Relaxed point defects in La2O3 (P-3m1)

Each is one defect in a periodic cell, named by the atoms that it adds and removes. Nearby atoms may have rearranged, and its site needn't be the most stable one. Unless it was free, the lattice is the bulk crystal's, which may come from another functional.

One interstitial Co atom (CoLa24O36, charge +2, atomic moments summing to 3 μB), loosely relaxed in r2SCAN:
61
Lattice="7.8706 0 -6.1264 -3.9353 6.8161 -6.1264 3.9353 6.8161 6.1264" pbc="T T T"
Co 3.937 6.82 -9.195
O 2.165 5.791 -8.305
O 5.701 5.8 -8.309
O 3.937 8.858 -8.295
La 1.867 8.01 -7.453
La 6.011 8.007 -7.454
La 3.933 4.432 -7.449
O 1.997 3.424 -6.158
O 1.973 10.194 -6.166
O 5.903 3.413 -6.127
O 0.002 6.818 -6.127
O 5.904 10.225 -6.129
O 3.938 6.809 -5.96
La 7.871 2.389 -4.808
La -1.864 5.626 -4.803
La 5.8 12.443 -4.805
La 3.999 2.206 -4.567
La 2.016 5.681 -4.575
La 5.883 5.715 -4.569
La -0.087 9.062 -4.564
La 3.917 9.054 -4.575
La 7.895 9.19 -4.567
O -2.166 7.846 -3.953
O 7.872 11.594 -3.961
O 6.106 1.018 -3.948
O 3.954 4.498 -3.934
O 7.857 4.53 -3.937
O 0.001 4.565 -3.948
O 1.921 7.967 -3.94
O 5.942 7.99 -3.943
O 3.951 11.356 -3.947
O -0.019 2.322 -2.196
O 3.936 2.252 -2.184
O 9.801 5.643 -2.186
O -0.015 9.099 -2.184
O 7.887 9.107 -2.19
O 2.02 12.486 -2.191
O 1.961 5.681 -2.148
O 5.916 5.675 -2.138
O 3.943 9.103 -2.144
La 1.921 1.138 -1.556
La 7.845 4.445 -1.56
La -0.065 4.614 -1.564
La 9.86 7.92 -1.556
La 0.021 11.4 -1.556
La 4.029 11.389 -1.568
La 3.931 4.543 -1.49
La 5.913 7.95 -1.486
La 1.973 7.961 -1.487
O -0.027 6.804 -0.053
O 1.939 3.396 0.028
O 3.935 6.818 -0.001
O 7.898 6.83 0.048
O 1.961 10.256 0.035
La 1.957 5.687 1.485
La 5.897 5.674 1.481
La 3.942 9.09 1.484
O 3.929 4.533 2.14
O 1.954 7.96 2.137
O 5.91 7.954 2.144
O 3.937 6.826 5.957

One interstitial Co atom (CoLa24O36, charge +4, atomic moments summing to 1 μB), loosely relaxed in r2SCAN:
61
Lattice="7.8706 0 -6.1264 -3.9353 6.8161 -6.1264 3.9353 6.8161 6.1264" pbc="T T T"
Co 3.937 6.816 -9.191
O 2.443 5.935 -8.288
O 5.392 5.961 -8.283
O 3.931 8.641 -8.282
La 3.929 4.397 -7.276
La 1.888 8.015 -7.268
La 5.992 8.032 -7.282
O 1.921 3.507 -6.174
O 7.796 6.741 -6.19
O 2.054 10.211 -6.165
O 5.906 3.414 -6.128
O 0.003 6.817 -6.128
O 5.903 10.226 -6.128
O 3.924 6.837 -5.751
La 7.878 2.42 -4.976
La -1.886 5.622 -4.989
La 5.818 12.42 -4.974
La 4.052 2.165 -4.516
La 2.003 5.684 -4.508
La 5.876 5.729 -4.513
La -0.143 9.042 -4.516
La 3.91 9.053 -4.505
La 7.9 9.246 -4.502
O 6.407 0.861 -3.979
O 7.86 4.47 -3.957
O -2.431 7.705 -3.972
O 7.878 11.805 -3.975
O 3.943 4.444 -3.934
O -0.099 4.62 -3.934
O 1.872 7.989 -3.918
O 5.977 8.017 -3.917
O 4.035 11.401 -3.939
O 4.033 2.199 -2.196
O -0.01 2.371 -2.199
O 9.768 5.619 -2.212
O -0.099 9.053 -2.192
O 7.883 9.164 -2.17
O 2.063 12.468 -2.213
O 1.941 5.653 -2.106
O 5.934 5.666 -2.109
O 3.924 9.125 -2.106
La 1.932 1.137 -1.621
La 7.842 4.391 -1.627
La -0.111 4.651 -1.613
La 9.866 7.906 -1.614
La 0.029 11.399 -1.626
La 4.077 11.408 -1.614
La 3.934 4.522 -1.481
La 5.909 7.949 -1.471
La 1.947 7.967 -1.472
O 2.011 3.319 0.038
O 3.938 6.82 -0.001
O 1.885 10.24 0.03
O 7.944 6.89 0.059
La 1.964 5.686 1.469
La 5.922 5.671 1.47
La 3.938 9.112 1.476
O 3.95 4.509 2.101
O 1.935 7.968 2.106
O 5.932 7.987 2.103
O 3.946 6.796 5.748

One interstitial C atom (CLa24O36, charge +2), loosely relaxed in r2SCAN:
61
Lattice="7.8706 0 -6.1264 -3.9353 6.8161 -6.1264 3.9353 6.8161 6.1264" pbc="T T T"
O 4.228 9.004 -8.596
O 5.798 5.723 -8.287
O 1.918 5.791 -8.231
La 2.185 8.069 -7.787
La 3.812 4.56 -7.514
La 5.934 7.962 -7.387
O 0.415 7.36 -6.248
O 1.926 3.545 -6.087
O 7.824 6.862 -6.084
O 3.959 6.975 -6.145
O 5.774 10.125 -6.104
O 2.051 10.21 -6.06
O 5.977 3.457 -6.011
O 7.706 13.428 -6.017
C -0.519 6.721 -5.648
O -1.406 7.514 -5.045
La 7.881 2.325 -4.796
La 3.982 2.331 -4.636
La 0.217 9.369 -4.587
La 5.828 12.508 -4.576
La -2.228 5.285 -4.495
La 1.938 5.646 -4.504
La 5.919 5.65 -4.542
La 7.815 8.979 -4.463
La 3.929 9.074 -4.519
O 5.961 1.21 -4.04
O 7.885 4.528 -3.986
O 3.906 4.607 -3.948
O 1.949 7.938 -3.864
O -0.064 4.475 -3.849
O 5.864 7.903 -3.826
O 7.622 11.191 -3.767
O 3.899 11.337 -3.834
O 4.005 2.339 -2.243
O 9.823 5.647 -2.161
O -0.086 9.116 -2.23
O 5.934 5.631 -2.112
O 1.921 5.667 -2.11
O -0.018 2.265 -2.037
O 7.855 9.048 -1.965
O 3.894 9.096 -2.033
O 2.027 12.623 -2.04
La 2 1.292 -1.592
La 7.93 4.484 -1.528
La -0.083 4.586 -1.48
La 3.93 4.588 -1.486
La 1.903 7.959 -1.466
La 3.946 11.343 -1.461
La 0.007 11.42 -1.465
La 5.859 7.906 -1.415
La 9.816 7.886 -1.434
O 3.919 6.829 0.026
O 2.075 3.469 0.086
O 7.879 6.72 0.078
O 1.808 10.158 0.138
La 1.988 5.686 1.525
La 3.888 9.059 1.54
La 5.999 5.765 1.558
O 5.914 8.048 2.14
O 4.019 4.708 2.249
O 1.956 7.942 2.268

One interstitial C atom (CLa24O36, charge +4), loosely relaxed in r2SCAN:
61
Lattice="7.8706 0 -6.1264 -3.9353 6.8161 -6.1264 3.9353 6.8161 6.1264" pbc="T T T"
O 4.532 5.095 -9.651
O 5.52 7.13 -9.672
C 5.246 6.014 -9.086
O 2.097 5.592 -8.396
O 4.034 9.171 -8.238
O 5.729 5.795 -7.899
La 2.035 7.925 -7.645
La 5.945 8.226 -7.251
La 3.719 4.446 -7.16
O 5.998 3.34 -6.087
O 0.052 6.869 -6.142
O 3.745 6.872 -6.054
O 1.868 10.156 -6.066
O 6.195 10.365 -6.087
O 7.862 7.072 -6.048
La -1.805 5.575 -5.502
La 0.032 9.141 -4.75
La 5.946 12.56 -4.719
La 3.996 2.201 -4.572
La 7.851 2.319 -4.607
La 5.882 5.722 -4.588
La 3.796 9.047 -4.616
La 1.833 5.723 -4.518
La 7.905 9.141 -4.508
O 3.882 4.541 -4.068
O 3.975 11.369 -4.092
O 7.839 4.587 -4.003
O 5.869 8.01 -4.014
O 5.964 1.129 -3.926
O -0.251 4.657 -3.948
O 1.872 7.952 -3.89
O -0.215 9.071 -2.362
O -0.012 2.319 -2.26
O 9.795 5.716 -2.266
O 3.963 2.283 -2.201
O 5.866 5.699 -2.17
O 3.856 9.082 -2.235
O 1.891 5.611 -2.072
O 7.799 9.203 -2.102
O 2.011 12.48 -2.114
La 4.059 11.325 -1.755
La 1.943 1.217 -1.66
La -0.086 11.361 -1.712
La 3.93 4.548 -1.554
La 7.864 4.634 -1.553
La -0.037 4.454 -1.508
La 1.86 7.973 -1.501
La 5.793 7.978 -1.533
La 9.823 7.977 -1.513
O 3.888 6.914 -0.058
O 5.721 10.274 -0.069
O 8.012 6.799 0.04
O 1.813 10.16 -0.013
O 1.874 3.144 0.056
La 5.908 5.697 1.44
La 1.928 5.772 1.448
La 3.887 9.116 1.453
O 3.913 4.602 2.022
O 5.892 7.966 2.078
O 1.938 7.995 2.201
O 3.93 6.779 6.052

One interstitial C atom (CLa24O36, charge -2), loosely relaxed in r2SCAN:
61
Lattice="7.8706 0 -6.1264 -3.9353 6.8161 -6.1264 3.9353 6.8161 6.1264" pbc="T T T"
O 1.983 5.672 -8.29
O 3.959 9.075 -8.24
O 5.938 5.689 -8.099
La 3.914 4.507 -7.594
La 1.964 7.92 -7.618
La 5.966 7.983 -7.577
O 5.706 3.347 -6.169
O 0.122 6.812 -6.106
O 3.838 6.803 -6.076
O 5.983 10.303 -6.111
C -3.524 6.603 -5.737
La 5.871 5.634 -4.677
La 7.826 9.109 -4.664
La 7.92 2.105 -4.619
La 3.948 2.241 -4.617
La 1.979 5.718 -4.587
La 0.024 9.127 -4.565
La 3.918 9.113 -4.643
La 6.066 12.471 -4.607
La -1.898 5.683 -4.493
O 7.828 4.484 -4.068
O 5.862 7.908 -4.078
O 3.915 4.516 -3.951
O 3.973 11.361 -3.995
O 5.885 1.128 -3.899
O 1.966 7.988 -3.908
O 0.128 4.515 -3.837
O 7.945 11.231 -3.79
O -1.814 8.041 -3.745
O 5.89 5.641 -2.254
O 9.736 5.65 -2.329
O 7.681 9.076 -2.255
O 2.006 12.503 -2.259
O -0.026 2.29 -2.181
O 3.94 9.107 -2.239
O 3.932 2.263 -2.147
O 1.996 5.703 -2.097
O 0.069 9.201 -2.06
La 9.649 8.023 -1.668
La 7.852 4.543 -1.576
La 1.961 1.122 -1.506
La 0.038 4.511 -1.463
La 3.939 4.525 -1.509
La 5.837 7.908 -1.532
La 2.004 8.001 -1.458
La 3.938 11.363 -1.524
La -0.012 11.5 -1.518
O 11.118 7.071 -0.318
O 3.982 6.838 -0.062
O 7.72 6.849 -0.109
O 2.004 3.36 -0.018
O 5.918 3.438 -0.006
O 0.038 6.832 0.003
O 2.172 10.203 -0.007
O 5.857 10.214 -0.002
La 1.925 5.663 1.453
La 5.953 5.695 1.478
La 3.955 9.119 1.517
O 3.938 4.589 2.105
O 1.93 7.964 2.058
O 5.91 7.955 2.156

One interstitial C atom (CLa24O36, charge +1, atomic moments summing to 0.6 μB), loosely relaxed in r2SCAN:
61
Lattice="7.8706 0 -6.1264 -3.9353 6.8161 -6.1264 3.9353 6.8161 6.1264" pbc="T T T"
O 4.225 9.008 -8.57
O 5.822 5.71 -8.247
O 1.935 5.784 -8.218
La 2.163 8.077 -7.765
La 3.827 4.562 -7.509
La 5.945 7.946 -7.388
O 0.451 7.38 -6.262
O 1.914 3.537 -6.09
O 3.982 6.993 -6.14
O 5.796 10.125 -6.102
O 2.088 10.195 -6.058
O 7.677 13.372 -6.056
O 5.991 3.445 -5.997
O 7.834 6.879 -6.049
C -0.539 6.732 -5.619
O -1.509 7.652 -5.086
La 7.916 2.308 -4.772
La 3.971 2.346 -4.621
La 0.216 9.303 -4.592
La 5.85 12.512 -4.563
La -2.181 5.352 -4.474
La 1.853 5.697 -4.534
La 5.908 5.661 -4.54
La 7.833 9 -4.455
La 3.944 9.084 -4.511
O 5.965 1.216 -4.041
O 7.866 4.519 -3.975
O 3.872 4.632 -3.978
O -0.063 4.404 -3.823
O 5.881 7.913 -3.815
O 1.989 7.971 -3.838
O 7.651 11.207 -3.753
O 3.923 11.344 -3.84
O 3.992 2.374 -2.252
O 9.813 5.63 -2.176
O -0.08 9.098 -2.227
O 1.992 12.558 -2.151
O 5.91 5.637 -2.11
O 1.893 5.705 -2.141
O 0.023 2.202 -2
O 7.864 9.047 -1.951
O 3.908 9.122 -2.021
La 2.051 1.191 -1.536
La -0.05 4.542 -1.465
La 7.908 4.485 -1.528
La 3.88 4.606 -1.513
La 1.913 7.976 -1.451
La -0.001 11.394 -1.489
La 3.938 11.373 -1.452
La 5.859 7.919 -1.413
La 9.826 7.859 -1.424
O 1.999 3.588 0.025
O 7.897 6.686 0.048
O 3.888 6.843 0.002
O 1.801 10.186 0.134
La 1.974 5.679 1.522
La 5.993 5.726 1.536
La 3.917 9.031 1.578
O 5.938 8.007 2.127
O 3.995 4.671 2.195
O 1.962 7.946 2.283

One interstitial C atom (CLa24O36, charge +3, atomic moments summing to 0.7 μB), loosely relaxed in r2SCAN:
61
Lattice="7.8706 0 -6.1264 -3.9353 6.8161 -6.1264 3.9353 6.8161 6.1264" pbc="T T T"
O 4.408 5.09 -9.752
O 5.409 7.22 -9.759
C 4.957 6.145 -9.06
O 2.012 5.618 -8.35
O 4.002 9.197 -8.213
O 5.822 5.749 -8.069
La 2.041 7.927 -7.65
La 3.779 4.503 -7.268
La 5.916 8.14 -7.333
O 5.984 3.355 -6.094
O 0.043 6.886 -6.11
O 7.847 7.049 -6.058
O 6.161 10.337 -6.079
O 3.813 6.868 -6.046
O 1.873 10.173 -6.047
La -1.804 5.585 -5.361
La 0.04 9.128 -4.734
La 5.955 12.557 -4.678
La 3.989 2.227 -4.587
La 7.853 2.316 -4.599
La 5.894 5.724 -4.582
La 3.833 9.054 -4.606
La 1.883 5.712 -4.54
La 7.903 9.148 -4.532
O 3.972 11.365 -4.06
O 3.906 4.548 -4.029
O -0.158 4.607 -3.998
O 7.845 4.589 -3.993
O 5.885 8.004 -3.978
O 5.949 1.137 -3.927
O 1.905 7.945 -3.894
O -0.191 9.053 -2.353
O -0.003 2.311 -2.264
O 9.8 5.708 -2.268
O 3.968 2.282 -2.194
O 5.876 5.699 -2.155
O 3.87 9.071 -2.209
O 1.9 5.618 -2.081
O 7.821 9.208 -2.129
O 2.006 12.481 -2.104
La 4.028 11.316 -1.697
La -0.08 11.358 -1.673
La 1.948 1.203 -1.638
La -0.058 4.47 -1.544
La 3.936 4.548 -1.542
La 7.876 4.639 -1.532
La 1.865 7.966 -1.503
La 5.837 7.987 -1.521
La 9.837 7.968 -1.514
O 5.801 10.256 -0.071
O 7.995 6.817 0.021
O 3.897 6.881 -0.028
O 1.821 10.165 -0.021
O 1.897 3.138 0.083
La 3.907 9.088 1.447
La 5.905 5.685 1.46
La 1.936 5.755 1.454
O 3.916 4.592 2.054
O 5.906 7.961 2.091
O 1.946 7.986 2.185
O 3.888 6.781 6.008

One interstitial C atom (CLa48O72, atomic moments summing to 1.3 μB), loosely relaxed in r2SCAN:
121
Lattice="-11.8059 -6.8161 0 0 -13.6322 0 -7.8706 0 12.2527" pbc="T T T"
O -5.906 -17.04 0.001
O -3.941 -13.689 0.04
O -7.871 -13.623 0.004
O -1.947 -10.21 0.015
O -2.017 -3.457 0.019
O -0.443 -0.704 0.064
La -5.936 -14.775 1.518
La -9.837 -14.731 1.512
La -7.856 -11.354 1.504
La -3.894 -11.381 1.51
La -11.829 -11.336 1.525
La -5.905 -7.963 1.488
La -1.977 -7.937 1.507
La -7.885 -4.56 1.518
La -3.96 -4.575 1.506
La -11.786 -18.061 1.601
La -9.85 -7.964 1.564
La -2.119 -1.238 1.668
O -7.891 -9.076 2.149
O -7.897 -15.906 2.175
O -11.799 -15.82 2.211
O -9.836 -12.466 2.16
O -5.892 -12.49 2.161
O -1.921 -12.54 2.179
O -3.935 -9.104 2.151
O -5.92 -5.699 2.165
O -1.975 -5.68 2.175
O -11.827 -9.104 2.284
O -9.839 -5.672 2.255
O -4.052 -2.342 2.251
O -3.909 -11.372 3.949
O -7.858 -11.348 3.948
O -5.903 -7.963 3.928
O -11.818 -18.131 4.015
O -13.789 -14.768 3.959
O -5.937 -14.752 3.983
O -9.835 -14.739 3.975
O -11.812 -11.378 3.981
O -9.828 -7.96 3.983
O -3.943 -4.576 3.967
O -7.864 -4.539 3.977
O -13.836 -7.994 4.051
La -13.765 -19.331 4.632
La -7.891 -15.903 4.625
La -13.789 -12.501 4.624
La -9.833 -12.473 4.613
La -5.892 -12.489 4.614
La -7.859 -9.08 4.619
La -3.938 -9.088 4.602
La -9.841 -5.676 4.638
La -5.903 -5.696 4.609
La -11.815 -15.859 4.659
La -11.806 -9.103 4.658
La -4.007 -2.317 4.684
O -13.794 -17.032 6.134
O -9.842 -17.036 6.118
O -11.824 -13.634 6.132
O -7.875 -13.609 6.132
O -3.946 -13.626 6.13
O -9.839 -10.224 6.121
O -5.888 -10.192 6.091
O -11.809 -6.827 6.11
O -7.854 -6.811 6.112
O -3.937 -6.819 6.127
O -5.883 -3.425 6.108
O -13.79 -10.263 6.156
La -15.691 -18.142 7.581
La -13.776 -14.756 7.64
La -9.838 -14.766 7.605
La -15.74 -11.364 7.649
La -11.823 -11.368 7.628
La -7.875 -11.341 7.595
La -13.787 -7.955 7.628
La -9.849 -7.964 7.628
La -5.888 -7.951 7.626
La -7.865 -4.591 7.574
La -11.796 -4.541 7.621
La -5.905 -1.102 7.607
O -5.863 -12.449 8.217
O -7.854 -2.316 8.211
O -15.733 -15.878 8.288
O -11.813 -15.905 8.271
O -13.778 -12.49 8.323
O -9.852 -12.485 8.266
O -15.761 -9.081 8.285
O -11.819 -9.099 8.289
O -7.87 -9.061 8.263
O -13.751 -5.694 8.267
O -9.847 -5.698 8.263
O -5.892 -5.685 8.29
O -15.644 -18.115 10.017
O -9.827 -14.779 9.987
O -7.872 -11.322 9.973
O -17.733 -7.919 10.038
O -7.881 -4.62 10.024
O -17.702 -14.771 10.081
O -13.757 -14.752 10.09
O -11.792 -11.37 10.1
O -15.748 -11.347 10.102
O -13.784 -7.957 10.078
O -9.85 -7.968 10.075
O -11.791 -4.54 10.065
La -17.607 -19.206 10.621
La -7.858 -2.388 10.606
La -15.716 -15.881 10.74
La -11.783 -15.893 10.733
La -17.708 -12.515 10.741
La -9.83 -12.491 10.682
La -15.774 -9.062 10.732
La -11.819 -9.091 10.74
La -7.865 -9.096 10.722
La -13.751 -5.674 10.731
La -9.851 -5.705 10.732
La -13.778 -12.485 10.758
C -19.421 -20.07 12.169
O -17.693 -17.021 12.24
O -17.756 -10.207 12.223
O -15.72 -6.774 12.224
O -11.808 -6.824 12.246
O -7.874 -6.809 12.245
O -13.775 -10.224 12.25

One interstitial C atom (CLa48O72, charge -1, atomic moments summing to 0.6 μB), relaxed in r2SCAN:
121
Lattice="-11.8059 -6.8161 0 0 -13.6322 0 -7.8706 0 12.2527" pbc="T T T"
O -5.905 -17.038 0.001
O -7.874 -13.619 0.002
O -5.904 -10.223 0.001
O -1.954 -10.166 0.026
O -3.93 -6.817 0.004
O -2.032 -3.47 0.038
O -3.993 -13.719 0.056
O -0.447 -0.683 0.129
La -5.932 -14.765 1.521
La -9.835 -14.741 1.508
La -11.823 -11.357 1.537
La -3.9 -11.38 1.508
La -7.869 -11.332 1.504
La -5.924 -7.953 1.489
La -1.975 -7.958 1.51
La -9.941 -7.923 1.512
La -7.874 -4.556 1.527
La -3.953 -4.581 1.517
La -11.76 -18.102 1.567
La -2.112 -1.252 1.658
O -7.917 -9.054 2.129
O -7.893 -15.901 2.18
O -11.791 -15.843 2.201
O -9.827 -12.474 2.167
O -5.903 -12.474 2.166
O -1.931 -12.54 2.163
O -3.945 -9.105 2.158
O -5.913 -5.692 2.186
O -1.972 -5.692 2.189
O -11.85 -9.154 2.324
O -9.8 -5.651 2.308
O -4.062 -2.35 2.262
O -3.914 -11.373 3.943
O -7.864 -11.329 3.947
O -5.913 -7.958 3.933
O -11.82 -18.147 4.021
O -13.789 -14.782 3.965
O -9.84 -14.749 3.97
O -5.929 -14.738 3.985
O -11.805 -11.408 4
O -9.863 -7.951 3.999
O -3.932 -4.576 3.981
O -7.843 -4.52 3.996
O -13.836 -7.987 4.059
La -13.766 -19.329 4.625
La -11.812 -15.88 4.644
La -7.883 -15.89 4.627
La -13.781 -12.511 4.637
La -9.824 -12.488 4.62
La -5.901 -12.478 4.617
La -7.885 -9.059 4.597
La -3.949 -9.095 4.601
La -5.901 -5.687 4.62
La -11.815 -9.122 4.672
La -9.828 -5.67 4.652
La -4.004 -2.312 4.686
O -13.797 -17.035 6.14
O -9.841 -17.026 6.121
O -15.739 -13.636 6.13
O -11.823 -13.647 6.147
O -7.877 -13.61 6.104
O -3.944 -13.621 6.133
O -9.842 -10.229 6.125
O -5.879 -10.179 6.086
O -11.825 -6.825 6.139
O -7.849 -6.792 6.103
O -5.871 -3.414 6.112
O -13.79 -10.272 6.162
La -15.699 -18.145 7.59
La -13.775 -14.76 7.638
La -9.843 -14.772 7.61
La -7.878 -11.318 7.583
La -13.77 -7.958 7.63
La -9.857 -7.946 7.621
La -5.888 -7.935 7.62
La -7.863 -4.565 7.591
La -11.807 -4.543 7.625
La -5.894 -1.097 7.615
La -15.725 -11.355 7.652
La -11.795 -11.384 7.661
O -5.876 -12.451 8.2
O -7.873 -9.016 8.236
O -7.847 -2.296 8.217
O -15.74 -15.872 8.285
O -11.824 -15.911 8.274
O -13.767 -12.492 8.329
O -9.828 -12.505 8.274
O -15.743 -9.08 8.285
O -11.806 -9.111 8.294
O -13.759 -5.697 8.272
O -9.841 -5.681 8.262
O -5.889 -5.666 8.29
O -7.883 -11.246 9.914
O -15.646 -18.103 10.014
O -9.833 -14.805 9.987
O -17.7 -7.929 10.028
O -7.883 -4.591 10.035
O -17.704 -14.755 10.076
O -13.762 -14.756 10.084
O -11.773 -11.381 10.128
O -15.739 -11.34 10.104
O -13.767 -7.965 10.073
O -9.856 -7.947 10.064
O -11.795 -4.541 10.065
La -17.653 -19.193 10.647
La -7.847 -2.345 10.638
La -15.724 -15.877 10.738
La -11.792 -15.899 10.736
La -17.708 -12.494 10.742
La -9.743 -12.531 10.747
La -15.756 -9.052 10.735
La -11.802 -9.106 10.747
La -7.877 -9.072 10.709
La -13.767 -5.679 10.735
La -9.851 -5.687 10.736
La -13.764 -12.488 10.763
C -19.353 -20.039 12.125
O -17.688 -17.005 12.242
O -17.764 -10.224 12.215
O -15.639 -6.751 12.22
O -7.875 -6.801 12.246

One interstitial Cl atom (ClLa24O36, charge +1, atomic moments summing to 1.8 μB), loosely relaxed in r2SCAN:
61
Lattice="7.8706 0 -6.1264 -3.9353 6.8161 -6.1264 3.9353 6.8161 6.1264" pbc="T T T"
O 6.023 5.629 -8.186
O 3.996 9.145 -8.236
O 1.978 5.665 -8.099
La 5.951 7.938 -7.588
La 2.061 7.97 -7.574
La 3.998 4.552 -7.548
O 5.961 3.322 -6.138
O 2.01 3.383 -6.086
Cl -3.809 6.822 -6.106
O -0.036 6.826 -6.101
O 4.008 6.84 -6.138
O 6.097 10.094 -6.141
La -0.014 9.033 -4.653
La 7.898 9.14 -4.651
La 4.05 2.298 -4.616
La 2.047 5.662 -4.636
La 5.955 5.763 -4.632
La 3.94 9.112 -4.626
La 7.924 2.392 -4.491
La -1.793 5.619 -4.456
La 5.94 12.409 -4.36
O 4.016 4.574 -3.994
O 7.898 4.614 -3.958
O 2.004 7.939 -4.026
O 5.907 8.003 -3.983
O 6.001 1.102 -3.876
O 0.127 4.504 -3.913
O -1.966 7.927 -3.895
O 3.925 11.373 -3.91
O 7.968 11.407 -3.843
O 9.931 5.717 -2.363
O 0.096 2.243 -2.2
O 4.074 2.331 -2.169
O 2.048 5.678 -2.169
O 5.936 5.741 -2.216
O 0.052 9.016 -2.237
O 3.896 9.13 -2.18
O 7.864 9.136 -2.202
O 1.928 12.507 -2.183
La 2.149 1.195 -1.6
La 9.839 8.111 -1.644
La 0.007 11.213 -1.586
La 0.125 4.487 -1.465
La 4.031 4.589 -1.523
La 7.846 4.581 -1.499
La 1.997 7.932 -1.537
La 5.874 8.036 -1.55
La 3.864 11.377 -1.442
O 9.277 6.123 -0.392
O 1.982 3.389 -0.013
O 5.983 3.481 -0.034
O 0.092 6.85 0.018
O 3.958 6.825 0.021
O 1.973 10.291 -0.021
O 7.436 7.057 0.087
La 2.002 5.746 1.411
La 5.868 5.667 1.542
La 4.049 9.069 1.484
O 3.908 4.483 2.127
O 2.02 8.022 2.104
O 6.009 7.973 2.185

One interstitial Cl atom (ClLa24O36, charge +3), loosely relaxed in r2SCAN:
61
Lattice="7.8706 0 -6.1264 -3.9353 6.8161 -6.1264 3.9353 6.8161 6.1264" pbc="T T T"
O 1.925 5.652 -8.293
O 3.941 9.035 -8.337
O 5.825 5.676 -8.202
La 2.006 7.897 -7.753
La 3.875 4.504 -7.62
La 5.653 7.879 -7.293
O 5.967 10.167 -6.229
O 1.971 3.418 -6.118
O -3.806 6.795 -6.085
O 3.745 6.909 -6.135
O 6 3.335 -6.046
O -0.076 6.913 -5.963
La 0.068 9.453 -5.45
La 7.859 2.287 -4.656
La 1.915 5.686 -4.686
La 3.95 2.267 -4.648
La -2.054 5.583 -4.621
La 6.011 5.629 -4.645
La 7.875 9.061 -4.601
La 5.893 12.466 -4.643
La 3.852 9.081 -4.517
O 3.941 4.581 -4.074
O 5.861 7.945 -4.06
O 5.903 1.107 -3.996
O -0.05 4.532 -4.016
O 7.919 4.497 -3.915
O 3.958 11.324 -3.938
O 7.828 11.325 -3.927
O 1.836 8.047 -3.79
O -1.861 7.955 -3.705
Cl -0.16 7.809 -3.472
O 1.96 5.714 -2.263
O 5.975 5.701 -2.264
O 0.01 2.273 -2.19
O -0.084 8.786 -2.151
O 7.899 9.066 -2.162
O 1.977 12.47 -2.194
O 9.912 5.69 -2.148
O 3.949 9.064 -2.116
O 3.94 2.335 -2.025
La 3.958 4.713 -1.742
La 1.909 1.084 -1.572
La 0.023 11.325 -1.565
La 7.921 4.519 -1.509
La -0.005 4.567 -1.54
La 5.956 7.932 -1.523
La 9.862 7.956 -1.525
La 3.924 11.319 -1.504
La 2.11 7.882 -1.292
O 3.968 6.762 -0.103
O 1.841 10.191 -0.078
O 1.887 3.473 -0.008
O 6.041 3.502 -0.037
O 7.866 6.796 0.012
O 0.048 6.731 0.056
La 1.969 5.653 1.539
La 5.967 5.683 1.486
La 3.984 9.094 1.529
O 3.977 4.435 2.13
O 2.009 7.947 2.118
O 5.933 7.95 2.159

One interstitial Cl atom (ClLa24O36, atomic moments summing to 0.9 μB), relaxed in r2SCAN:
61
Lattice="7.8706 0 -6.1264 -3.9353 6.8161 -6.1264 3.9353 6.8161 6.1264" pbc="T T T"
O 4.036 9.149 -8.266
O 6.02 5.626 -8.199
O 1.993 5.662 -8.093
La 4.009 4.529 -7.555
La 5.962 7.926 -7.601
La 2.101 7.978 -7.581
O 4.022 6.837 -6.152
O 2.121 10.248 -6.177
O 6.071 10.177 -6.164
O 1.984 3.413 -6.079
O 5.928 3.356 -6.106
Cl -3.862 6.774 -6.11
O -0.02 6.784 -6.067
La 0.01 8.989 -4.675
La 7.898 9.146 -4.68
La 4.042 2.272 -4.602
La 2.056 5.632 -4.621
La 5.961 5.752 -4.637
La 3.921 9.13 -4.642
La 7.917 2.384 -4.508
La -1.788 5.598 -4.469
La 5.944 12.396 -4.366
O 4.025 4.57 -3.958
O 7.918 4.612 -4.002
O 2.016 7.903 -4.013
O 5.899 8.014 -4.03
O 6.013 1.108 -3.851
O 0.136 4.499 -3.874
O -1.965 7.906 -3.926
O 3.93 11.377 -3.893
O 7.989 11.388 -3.85
O 10.027 5.659 -2.443
O 0.058 9.001 -2.258
O 5.982 5.736 -2.218
O 3.864 9.14 -2.194
O 7.86 9.126 -2.236
O 1.944 12.525 -2.18
O 0.036 2.236 -2.148
O 4.083 2.319 -2.123
O 2.069 5.651 -2.123
La 9.794 7.999 -1.67
La 0.019 11.229 -1.679
La 2.128 1.218 -1.555
La 5.852 8.045 -1.579
La 4.088 4.581 -1.505
La 7.976 4.621 -1.528
La 1.999 7.911 -1.522
La 0.11 4.478 -1.441
La 3.878 11.383 -1.438
O 8.993 6.307 -0.232
O 1.974 3.341 -0.005
O 3.986 6.848 0.006
O 0.049 6.866 -0.018
O 2.005 10.294 0.005
O 7.209 7.242 0.162
La 2.057 5.705 1.406
La 5.921 5.725 1.53
La 4.035 9.068 1.513
O 4.005 4.438 2.021
O 1.999 8 2.063
O 5.959 8.037 2.299
